Relaxed structures from a DFT study of the aqueous cleavage of the Si-Si bond of Si(SiH3)2(OH)-SiH3 (a cluster model of silicon) by HF2⁻; 3 further explicit waters

They can include metastable forms and fragments. Learned potentials proposed many of the starting structures.

The reactants' complex (2 F, 17 H, 4 O and 4 Si atoms, charge -1, singlet), relaxed in B3LYP-D4 in a continuum of water:
27
pbc="F F F"
O -0.105 -0.167 -0.047
Si 0.189 1.365 0.561
Si -0.767 2.864 -0.972
Si -0.805 1.635 2.677
Si 2.505 1.75 0.734
F -1.086 -3.244 -2.283
F -0.137 -4.241 -0.456
O 0.623 -1.105 -2.624
O -2.523 -1.228 -1.058
O 0.703 -2.335 1.212
H 0.227 -0.967 0.462
H -2.232 2.637 -1.089
H -0.155 2.703 -2.318
H -0.536 4.258 -0.508
H -0.557 3.015 3.174
H -2.275 1.414 2.607
H -0.235 0.673 3.658
H 2.753 3.111 1.283
H 3.136 0.754 1.642
H 3.162 1.649 -0.597
H -0.6 -3.772 -1.347
H 0.433 -0.675 -1.765
H 0.041 -1.893 -2.609
H -1.752 -0.768 -0.667
H -2.112 -1.977 -1.538
H 1.671 -2.382 1.255
H 0.432 -3.075 0.614

The products' complex (2 F, 17 H, 4 O and 4 Si atoms, charge -1, singlet), relaxed in B3LYP-D4 in a continuum of water:
27
pbc="F F F"
O 1.405 -0.218 -0.151
Si 0.863 0.846 1.056
Si 1.712 0.589 3.239
Si -0.606 2.604 0.493
Si -0.161 0.325 -3.008
F 2.217 1.949 0.716
F -0.472 -0.279 1.375
O 0.904 -2.859 -0.507
O -2.802 -0.867 0.138
O -1.772 -3.055 -1.307
H 2.21 0.086 -0.595
H 1.015 -0.429 4.076
H 1.637 1.879 3.989
H 3.156 0.21 3.211
H -0.533 3.672 1.535
H -0.223 3.255 -0.792
H -2.044 2.224 0.379
H -1.138 0.487 -1.908
H 0.945 1.298 -2.855
H 0.375 -1.056 -3.025
H -2.189 -2.301 -0.835
H 1.085 -1.899 -0.342
H -0.85 0.585 -4.299
H -0.827 -3.008 -1.035
H -2.982 -0.144 -0.482
H 1.04 -3.289 0.351
H -1.965 -0.604 0.581

An intermediate (2 F, 17 H, 4 O and 4 Si atoms, charge -1, singlet), relaxed in B3LYP-D4 in a continuum of water:
27
pbc="F F F"
O -0.139 -2.175 -2.344
Si 0.1 -1.124 -0.914
Si 2.437 -1.098 -0.767
Si -0.929 0.864 -1.606
Si -1.035 -2.454 0.641
F 0.34 0.059 0.859
F -2.342 -2.942 -3.032
O -0.323 3.639 2.556
O 1.642 2.325 1.169
O -1.557 1.076 2.497
H 0.352 -1.922 -3.141
H 2.967 0.291 -0.838
H 3.085 -1.873 -1.865
H 2.896 -1.689 0.52
H -2.113 1.183 -0.762
H 0.009 2.016 -1.513
H -1.403 0.797 -3.019
H -2.192 -1.724 1.224
H -0.129 -2.831 1.76
H -1.56 -3.718 0.051
H -1.429 -2.622 -2.75
H 0.441 3.243 2.065
H 0.035 3.882 3.423
H 1.186 1.458 1.012
H 1.785 2.694 0.285
H -0.904 0.655 1.893
H -1.219 1.991 2.598

An intermediate (2 F, 17 H, 4 O and 4 Si atoms, charge -1, singlet), relaxed in B3LYP-D4 in a continuum of water:
27
pbc="F F F"
O -0.214 -1.486 0.162
Si 1.063 -1.424 -0.873
Si 0.393 -0.509 -2.938
Si 3.015 -0.558 0.132
Si 0.233 2.396 -0.274
F -2.143 0.691 3.145
F 1.42 -3.002 -1.211
O -2.802 -0.88 -0.474
O 0.007 -0.824 2.7
O -2.626 1.401 0.952
H -0.107 -1.239 1.132
H 1.513 0.272 -3.525
H -0.792 0.371 -2.785
H 0.045 -1.599 -3.893
H 2.692 0.197 1.37
H 3.734 0.329 -0.817
H 3.93 -1.676 0.501
H 1.011 1.156 -0.725
H 1.379 3.035 0.506
H 0.425 3.187 -1.566
H 0.785 -0.257 2.822
H -2.775 0.572 0.414
H -1.887 -1.19 -0.268
H -0.767 -0.248 2.917
H -3.39 -1.546 -0.086
H -1.756 1.798 0.574
H -2.383 1.036 2.108
